Mg6Ga3Si2Ge (C2)

Mg6Ga3Si2Ge was modelled from Mg2GaSi (Amm2; itself a constructed crystal) by replacing 33.3% of the Si by Ge in an ordered pattern.

How was it computed?
The geometry is from PBEsol (420 eV cutoff) under symmetry constraints. Values from the hybrid HSE06 and the machine-learned potential PET-OMat-S follow a separate relaxation.

Computing times, on virtual CPUs of a shared AMD EPYC server
Method | k-points | One run
PBEsol | 6×5×5 | 87 s on 1 CPU
r2SCAN | 6×5×5 | 96 s on 1 CPU
HSE06 | 6×5×5 | 2.2 min on 6 CPUs
PET-OMat-S | n/a | under 1 s on 1 CPU
One run is the wall time to compute the 12-atom cell from scratch, at fixed geometry with those k-points, plus any analysis of its bands, orbitals and charges, which differs between methods.

HSE06 tends to make a metal's bands too wide and its moments too large, so a GGA is often nearer to measurement. The density of states is a broadened average over interpolated bands, and can be 20% or more from the value at the Fermi level itself.

Where are the atoms?
The crystal is monoclinic (C2). Its primitive cell in fractional coordinates:
a, b, c = 5.654, 6.531, 6.531 Å; α, β, γ = 85.24°, 79.1°, 100.9°
Mg 0.9993 0.0047 0.9988
Mg 0.3333 0.6693 0.336
Mg 0.6674 0.3322 0.6713
Mg 0.8333 0.8952 0.5619
Mg 0.1645 0.5568 0.8895
Mg 0.5022 0.2228 0.2234
Ge 0.8333 0.6136 0.2803
Si 0.1685 0.2758 0.607
Si 0.4982 0.9403 0.9425
Ga 0.0024 0.2816 0.2832
Ga 0.3333 0.9509 0.6176
Ga 0.6642 0.6165 0.9482

What does the calculation predict?
Formation energy (eV/atom): PBEsol gives −0.143, HSE06 gives −0.129, PET-OMat-S gives −0.106
Volume per atom (Å³): PBEsol gives 19.23, HSE06 gives 19.56, PET-OMat-S gives 19.75
Bulk modulus (GPa): PBEsol gives 59, PET-OMat-S gives 54
Density of states within 0.4 eV of E_F (states/eV per atom): PBEsol gives 0.23, HSE06 gives 0.17
Shear modulus (GPa): PBEsol gives 28, PET-OMat-S gives 24

It has no band gap in PBEsol. It has none in HSE06 either.

What is known of its stability?
At 0 K, PBEsol finds no imaginary vibration at the zone centre.